Relaxed surfaces of BeGeSi29N40 (P1)

Miller indices refer to the conventional cell with roughly a = 9.6 Å, b = 14.5 Å, c = 7.6 Å, alpha = 90.0°, beta = 113.3°, gamma = 52.7°. A slab's termination, or an adsorbate's site, needn't be the most stable one. Unless it was free, the lattice is the bulk crystal's, which may come from another functional.

A (10-1) slab (2 Be, 2 Ge, 80 N and 58 Si atoms), relaxed in r2SCAN with the first 56 atoms held:
142
Lattice="9.5971 0 0 -0.8525 11.5472 0 0 0 26.8684" pbc="T T F"
Ge 2.363 9.115 11.225
Si 2.173 0.187 11.816
Si 3.96 2.446 11.799
Si 5.733 4.745 11.804
Si 7.481 7.062 11.795
Si -0.441 9.401 11.816
Si 9.417 1.957 12.182
Si 1.592 4.25 12.165
Si 3.378 6.536 12.186
Si 5.117 8.84 12.186
Si 6.813 11.182 12.182
N 7.878 1.294 12.638
N 0.048 3.614 12.632
N 1.819 5.91 12.616
N 3.557 8.209 12.614
N 5.283 10.508 12.632
N 0.811 8.541 12.683
N 2.484 10.763 12.687
N 5.082 1.572 12.801
N 2.863 3.287 12.846
N 6.856 3.896 12.815
N 8.626 6.222 12.791
N 1.089 0.994 12.871
N 4.633 5.575 12.852
N 6.384 7.891 12.851
N 8.083 10.221 12.874
Si 6.602 2.249 13.321
Si 8.38 4.579 13.314
Si 0.563 6.911 13.275
Si 3.981 11.451 13.284
Be 2.169 9.258 13.547
Si 1.258 0.855 14.589
Si 3.022 3.164 14.566
Si 4.784 5.47 14.568
Si 6.527 7.776 14.568
Si 8.255 10.102 14.594
N 6.771 2.134 15.043
N 8.549 4.441 15.032
N 6.337 6.107 15.017
N 0.685 6.777 15.009
N 4.145 11.365 15.014
N 2.792 1.515 15.063
N 4.547 3.827 15.074
N 8.045 8.447 15.073
N 2.395 9.087 15.109
N 0.177 10.763 15.093
N -0.006 1.819 15.277
N 1.76 4.132 15.268
N 3.513 6.444 15.267
N 5.243 8.732 15.27
N 6.977 11.056 15.277
Si 8.043 1.173 15.723
Si 0.216 3.478 15.719
Si 1.951 5.807 15.7
Si 3.646 8.141 15.684
Si 5.422 10.411 15.704
Si 3.446 10.109 7.503
Be 1.431 0.744 7.821
N 1.93 2.107 8.404
N 3.646 4.421 8.406
N 5.447 6.787 8.392
N 3.248 8.499 8.375
N 7.2 9.183 8.424
N -0.628 11.467 8.39
N 7.56 1.555 8.541
N -0.274 3.872 8.546
N 4.881 10.778 8.52
N 1.991 11.192 8.452
Si 6.03 0.827 8.594
Si 7.784 3.205 8.61
Si -0.056 5.545 8.612
N 1.456 6.21 8.622
N 4.764 1.874 8.672
N 6.489 4.183 8.675
N 8.226 6.499 8.673
Si 1.768 7.88 8.723
N 0.374 8.788 8.661
Si 3.205 1.227 9.11
Si 4.858 3.598 9.086
Si 6.598 5.918 9.095
Si 8.327 8.235 9.08
Si 0.534 10.456 9.083
Si 4.443 7.594 9.372
Si 6.11 9.861 9.426
Si 8.767 0.603 9.494
Si 0.968 2.931 9.492
Si 2.735 5.236 9.464
N -0.074 1.882 10.432
N 1.698 4.169 10.434
N 3.429 6.527 10.424
N 5.144 8.809 10.444
N 6.899 11.128 10.436
N 3.089 1.29 10.837
N 8.353 8.216 10.846
N 0.433 10.576 10.839
N 4.883 3.57 10.851
N 6.648 5.868 10.855
Si 3.912 0.664 16.077
Si 5.662 2.974 16.078
Si 7.434 5.277 16.067
Si -0.42 7.597 16.069
Si 1.3 9.915 16.102
N 4.738 1.858 17.011
N 6.5 4.158 16.994
N 8.255 6.479 16.993
N 0.363 8.8 17.024
N 2.113 11.127 17.022
N 1.788 5.901 17.427
N 5.288 10.542 17.43
N 7.968 1.24 17.468
N 0.109 3.549 17.457
N 3.746 8.066 17.542
Si 6.83 0.275 18.423
Si 8.584 2.593 18.436
Si 0.731 4.897 18.417
Si 2.439 7.156 18.478
Si 4.261 9.571 18.481
Si 4.696 1.894 18.779
Si 6.442 4.218 18.759
Si 8.185 6.514 18.761
Ge 5.144 7.009 18.85
Si 0.322 8.839 18.776
Si 2.067 11.152 18.774
N 6.546 5.947 19.066
N 0.423 10.582 19.132
Si 9.579 0.021 19.235
N 3.042 1.338 19.151
N 4.803 3.628 19.151
N 8.292 8.249 19.169
Si 1.741 2.314 19.267
N 0.226 1.654 19.409
N 1.974 3.949 19.394
Si 3.505 4.594 19.365
N 3.637 6.226 19.438
N 5.478 8.672 19.446
Si 7.015 9.239 19.383
N 7.224 10.886 19.396
N 5.853 1.011 19.475
N 7.594 3.336 19.468
N -0.247 5.641 19.464
N 1.492 7.984 19.477
N 3.21 10.266 19.479

A (10-1) slab (2 Be, 2 Ge, 80 N and 58 Si atoms), relaxed in r2SCAN with the first 60 atoms held:
142
Lattice="9.5971 0 0 -0.8525 11.5472 0 0 0 26.0757" pbc="T T F"
Si 2.173 0.187 10.797
Si 3.96 2.446 10.781
Si 5.733 4.745 10.785
Si 7.481 7.062 10.777
Si -0.441 9.401 10.797
Si 1.592 4.25 11.147
Si 9.417 1.957 11.163
Si 3.378 6.536 11.167
Si 5.117 8.84 11.168
Si 6.813 11.182 11.163
N 7.878 1.294 11.619
N 0.048 3.614 11.613
N 1.819 5.91 11.598
N 3.557 8.209 11.596
N 5.283 10.508 11.613
N 0.811 8.541 11.665
N 2.484 10.763 11.668
N 5.082 1.572 11.783
N 2.863 3.287 11.827
N 6.856 3.896 11.796
N 4.633 5.575 11.833
N 8.626 6.222 11.773
N 6.384 7.891 11.832
N 1.089 0.994 11.853
N 8.083 10.221 11.855
Si 6.602 2.249 12.303
Si 8.38 4.579 12.295
Si 0.563 6.911 12.257
Si 3.981 11.451 12.265
Be 2.169 9.258 12.529
Si 3.022 3.164 13.547
Si 4.784 5.47 13.55
Si 6.527 7.776 13.55
Si 1.258 0.855 13.57
Si 8.255 10.102 13.575
N 2.792 1.515 14.045
N 6.771 2.134 14.024
N 8.549 4.441 14.014
N 6.337 6.107 13.998
N 0.685 6.777 13.99
N 4.145 11.365 13.996
N 4.547 3.827 14.056
N 8.045 8.447 14.055
N 2.395 9.087 14.09
N 0.177 10.763 14.075
N 1.76 4.132 14.249
N 3.513 6.444 14.249
N -0.006 1.819 14.259
N 5.243 8.732 14.252
N 6.977 11.056 14.258
Si 8.043 1.173 14.705
Si 0.216 3.478 14.701
Si 1.951 5.807 14.681
Si 3.646 8.141 14.665
Si 5.422 10.411 14.686
Si 7.451 5.265 15.046
Si 3.915 0.657 15.062
Si 5.671 2.969 15.065
Si -0.414 7.595 15.059
Si 1.315 9.905 15.088
N 1.955 2.126 7.374
N 3.72 4.445 7.389
N 5.514 6.719 7.359
N 3.282 8.395 7.399
N 7.216 9.065 7.379
N -0.662 11.385 7.378
N 7.552 1.48 7.539
N -0.268 3.801 7.495
N 1.5 6.129 7.468
Si 1.744 7.778 7.46
Si 6.019 0.819 7.602
Si 7.812 3.125 7.599
Si -0.009 5.444 7.619
N 4.747 1.832 7.675
N 6.527 4.118 7.696
N 8.297 6.438 7.707
N 0.438 8.758 7.656
N 4.922 10.735 7.683
N 2.163 11.051 7.679
Si 3.421 9.987 8.002
Si 0.529 10.509 8.001
Si 3.115 1.234 8.052
Si 4.877 3.558 8.075
Si 6.659 5.85 8.081
Si 8.384 8.183 8.061
Si 0.994 2.859 8.438
Si 2.746 5.185 8.437
Si 4.508 7.443 8.383
Si 8.831 0.551 8.464
Si 6.253 9.793 8.454
N -0.092 1.871 9.425
N 1.633 4.204 9.399
N 3.43 6.486 9.416
N 5.161 8.762 9.407
N 6.963 11.07 9.45
N 3.097 1.279 9.835
N 4.883 3.566 9.843
N 6.644 5.871 9.844
N 8.356 8.214 9.83
N 0.53 10.498 9.834
Ge 2.402 9.246 10.295
N 4.754 1.847 16.002
N 6.496 4.185 16.015
N 8.233 6.474 16.014
N 0.376 8.786 16.027
N 2.13 11.116 16.025
N 7.967 1.233 16.433
N 0.122 3.546 16.429
N 1.862 5.877 16.415
N 3.613 8.167 16.426
N 5.338 10.472 16.419
Ge 5.417 6.809 16.556
Si 6.882 0.22 17.395
Si 8.636 2.546 17.406
Si 0.799 4.865 17.394
Si 2.566 7.146 17.449
Si 4.309 9.452 17.452
Si 4.763 1.855 17.782
Si 6.511 4.202 17.837
Si 8.219 6.45 17.84
Si 0.401 8.763 17.796
Si 2.156 11.09 17.791
N 3.123 1.279 18.186
N 4.876 3.578 18.178
N 6.577 5.923 18.248
N 8.37 8.188 18.207
N 0.517 10.505 18.185
N 0.305 1.586 18.331
Si 1.828 2.266 18.256
N 2.073 3.913 18.313
Si 3.602 4.599 18.253
N 3.891 6.235 18.272
N 5.544 8.424 18.277
Si 7.044 9.14 18.268
N 7.291 10.799 18.314
Si -0.787 11.482 18.252
N 5.922 0.96 18.459
N 7.671 3.274 18.469
N -0.169 5.581 18.464
N 1.581 7.897 18.48
N 3.316 10.201 18.478
Be 5.347 6.852 18.811

A (100) slab (2 Be, 2 Ge, 80 N and 58 Si atoms), relaxed in r2SCAN with the first 55 atoms held:
142
Lattice="7.6282 0 0 0.0002 14.4847 0 0 0 27.1291" pbc="T T F"
Si 6.911 1.455 11.191
Si 6.913 4.344 11.184
Si 6.904 7.242 11.22
Si 6.906 10.132 11.222
Si 6.897 13.034 11.213
N 0.124 2.9 11.636
N 0.107 0.003 11.665
N 0.118 5.791 11.663
N 0.094 8.687 11.735
N 0.119 11.585 11.663
N 2.515 1.44 11.838
N 2.52 4.355 11.846
N 5.316 1.447 11.864
N 5.321 4.353 11.867
N 2.517 7.241 11.891
N 5.327 7.236 11.924
N 2.518 10.133 11.89
N 5.329 10.14 11.925
N 2.511 13.039 11.88
N 5.309 13.033 11.903
Si 1.696 0.009 12.377
Si 1.717 2.897 12.36
Si 1.699 5.782 12.388
Si 1.701 8.686 12.417
Si 1.701 11.591 12.379
Si 5.081 1.436 13.562
Si 5.084 4.359 13.567
Si 5.105 7.235 13.643
Si 5.115 10.137 13.643
Si 5.098 13.041 13.624
N 1.533 2.897 14.032
N 1.462 0.024 14.097
N 4.251 0.002 14.083
N 4.261 2.898 14.059
N 1.463 5.772 14.11
N 4.251 5.792 14.093
N 1.498 8.68 14.123
N 4.292 8.688 14.128
N 1.494 11.593 14.096
N 4.292 11.586 14.119
N 6.595 1.507 14.434
N 6.596 4.289 14.443
N 6.679 7.214 14.371
N 6.696 10.137 14.353
N 6.679 13.061 14.35
Be 0.041 2.897 14.571
Si 7.502 0.056 14.808
Si 7.502 5.738 14.825
Si 7.53 8.672 14.797
Si 7.532 11.603 14.784
Si 2.859 0.014 15.128
Si 2.819 2.896 15.1
Si 2.861 5.78 15.142
Si 2.883 11.591 15.133
Si 2.889 8.684 15.152
N 5.349 2.841 7.413
N 0.153 8.708 7.417
N 0.425 5.723 7.533
N 5.319 6.089 7.45
Ge 1.241 7.322 7.492
N 0.216 11.635 7.456
N 5.283 14.113 7.467
N 0.452 14.481 7.548
N 0.535 2.881 7.605
Si 1.334 4.351 7.635
N 5.033 9.386 7.593
N 5.059 10.932 7.628
Si 1.178 12.974 7.558
Si 1.314 1.418 7.657
N 2.949 1.393 7.721
N 2.968 4.372 7.709
N 2.926 7.329 7.719
N 2.809 12.943 7.785
Si 3.885 2.897 8.115
Si 3.838 5.931 8.132
Si 0.845 10.132 8.062
N 2.47 10.128 8.109
Si 3.819 14.371 8.152
Be 3.579 8.811 8.289
Si 3.54 11.403 8.31
Si 6.558 2.895 8.49
Si 6.534 5.817 8.498
Si 6.32 8.669 8.468
Si 6.39 11.616 8.489
Si 6.507 14.456 8.5
N 6.761 1.426 9.448
N 6.999 10.15 9.393
N 6.746 4.345 9.454
N 6.717 7.268 9.482
N 6.702 13.02 9.487
N 3.869 2.898 9.879
N 3.875 5.813 9.896
N 3.863 14.467 9.901
N 3.956 8.685 9.967
N 3.897 11.588 9.989
Si 3.909 1.448 10.824
Si 3.914 4.368 10.821
Si 3.933 7.266 10.871
Si 3.926 10.086 10.898
Si 3.918 13.037 10.89
Ge 5.85 2.901 15.801
N 2.953 1.464 16.085
N 2.956 4.326 16.094
N 2.939 7.231 16.096
N 2.938 10.142 16.091
N 2.934 13.046 16.073
N 0.015 0.012 16.522
N 0.059 2.901 16.503
N 0.042 5.788 16.541
N 0.053 8.682 16.505
N 0.033 11.583 16.517
Si 0.242 1.452 17.513
Si 0.24 4.344 17.531
Si 0.113 7.255 17.488
Si 0.12 10.119 17.474
Si 0.241 13.038 17.489
Si 3.017 7.259 17.834
Si 3.019 10.118 17.826
Si 2.9 1.46 17.889
Si 2.907 4.34 17.899
Si 2.922 13.032 17.851
Si 5.408 2.9 18.159
N 3.851 0 18.263
N 3.86 5.792 18.287
N 3.873 11.59 18.258
Si 5.477 0.006 18.383
N 6.273 1.461 18.409
N 3.782 2.896 18.389
N 6.267 4.335 18.401
Si 5.502 5.822 18.407
N 3.806 8.69 18.443
N 6.283 10.109 18.436
Si 5.515 11.549 18.354
N 6.286 13.04 18.398
N 6.277 7.264 18.452
N 1.465 7.358 18.512
N 1.468 10.029 18.504
N 1.464 12.956 18.538
N 1.442 1.422 18.576
N 1.449 4.436 18.584
Si 5.459 8.692 19.386
Si 1.658 8.695 19.722

A (001) slab (2 Be, 2 Ge, 80 N and 58 Si atoms), relaxed in r2SCAN with the first 55 atoms held:
142
Lattice="9.5756 0 0 -0.8111 11.5322 0 0 0 27.1377" pbc="T T F"
Be 6.538 2.308 11.997
Si 8.487 4.396 11.969
Si 0.661 6.756 11.983
Si 2.443 9.082 11.988
Si 4.249 11.395 11.979
Si 6.114 6.257 12.343
Si 7.87 8.568 12.349
Si 2.628 1.656 12.352
Si 4.347 3.973 12.353
Si 0.079 10.861 12.368
N 1.078 1.001 12.814
N 2.792 3.323 12.795
N 4.552 5.647 12.787
N 6.33 7.921 12.804
N 8.092 10.232 12.815
N 3.918 0.689 13.002
N 7.876 1.293 13.034
N 5.575 3.04 13.024
N 0.023 3.594 13.033
N 7.386 5.272 12.995
N 1.773 5.923 13.02
N -0.438 7.603 13.022
N 3.545 8.239 13.023
N 1.342 9.91 13.039
N 5.32 10.531 13.038
Si 1.541 4.276 13.511
Si 3.299 6.593 13.506
Si 5.075 8.883 13.523
Si 9.389 1.957 13.567
Si 6.833 11.19 13.571
Si 4.072 0.56 14.728
Si 5.805 2.866 14.671
Si 7.553 5.157 14.719
Si -0.27 7.478 14.743
Si 1.5 9.784 14.758
N 1.7 4.156 15.236
N 9.066 5.832 15.241
N 3.459 6.47 15.23
N 5.242 8.755 15.244
N 5.592 1.229 15.256
N -0.007 1.832 15.27
N 7.324 3.514 15.256
N 1.252 8.142 15.25
N 3.023 10.451 15.255
N 7 11.053 15.272
N 2.791 1.519 15.413
N 4.515 3.845 15.405
N 6.288 6.135 15.408
N 8.052 8.437 15.462
N 0.235 10.74 15.467
Si 1.269 0.864 15.931
Si 2.965 3.187 15.875
Si 4.732 5.516 15.87
Si 6.51 7.782 15.915
Si 8.274 10.088 15.94
Si 1.263 9.935 7.372
Si 8.821 0.572 7.753
N 4.708 1.752 8.593
N 6.507 4.145 8.581
N 8.398 6.53 8.603
N 0.541 8.835 8.598
N 2.103 10.959 8.585
N 0.774 1.198 8.672
Si 1 2.826 8.666
N 2.517 3.495 8.679
N 4.316 5.861 8.67
Si 4.542 7.481 8.695
N 6.062 8.137 8.699
Si 6.333 9.793 8.744
N 7.829 10.451 8.678
N 7.581 1.512 8.759
N 9.303 3.846 8.799
N 3.228 8.473 8.831
N 4.99 10.748 8.797
N 1.587 6.08 9.034
Si 5.982 0.969 9.21
Si 7.681 3.214 9.197
Si 2.916 5.051 9.187
Si -0.1 5.529 9.291
Si 1.658 7.792 9.339
Si 3.425 10.181 9.305
Si 3.727 2.542 9.584
Si 5.564 4.942 9.595
Si 7.336 7.178 9.638
Si 1.921 0.331 9.666
Si -0.598 9.569 9.667
N 4.229 4.061 10.501
N 2.749 1.522 10.618
N 6.259 6.183 10.61
N 8.009 8.482 10.611
N 0.26 10.713 10.644
N 6.062 0.923 10.997
Ge 8.239 1.043 10.995
N 7.732 3.139 10.992
N 3.383 10.199 11.026
N -0.156 5.539 11.052
N 1.591 7.899 11.051
Si 0.599 5.005 16.244
Si 6.69 0.382 16.279
Si 8.428 2.665 16.253
Si 2.379 7.306 16.259
Si 4.118 9.61 16.269
N 7.523 1.568 17.209
N 9.264 3.855 17.163
N 1.419 6.216 17.153
N 3.178 8.515 17.204
N 4.952 10.779 17.199
N 4.516 5.619 17.578
N 1.101 1.006 17.663
N 3.072 3.065 17.671
N 8.12 10.239 17.671
N 6.568 7.746 17.763
Si 0.036 0.015 18.637
Si 1.801 2.311 18.613
Be 3.509 4.564 18.586
Si 5.152 6.76 18.646
Si 7.049 9.284 18.689
Si 9.101 4.085 18.866
Si 1.223 6.205 18.866
Si 7.448 1.665 18.963
Si 7.77 6.809 19.028
Si 3.097 8.525 18.956
Si 4.857 10.892 18.953
Ge 4.405 2.194 19.057
N 9.108 5.805 19.067
N 5.806 1.076 19.262
N 1.468 7.902 19.347
N 3.227 10.27 19.347
N 7.572 3.398 19.354
N 1.068 3.622 19.498
N 2.043 4.847 19.468
Si 6.229 4.35 19.617
N 6.438 5.984 19.622
N 8.228 8.329 19.634
Si 0.185 8.908 19.558
N 0.432 10.556 19.62
Si 1.943 11.264 19.577
N 8.76 0.964 19.655
N 2.877 1.371 19.688
N 4.704 3.802 19.718
N 4.154 7.533 19.669
N 6.014 10.016 19.679
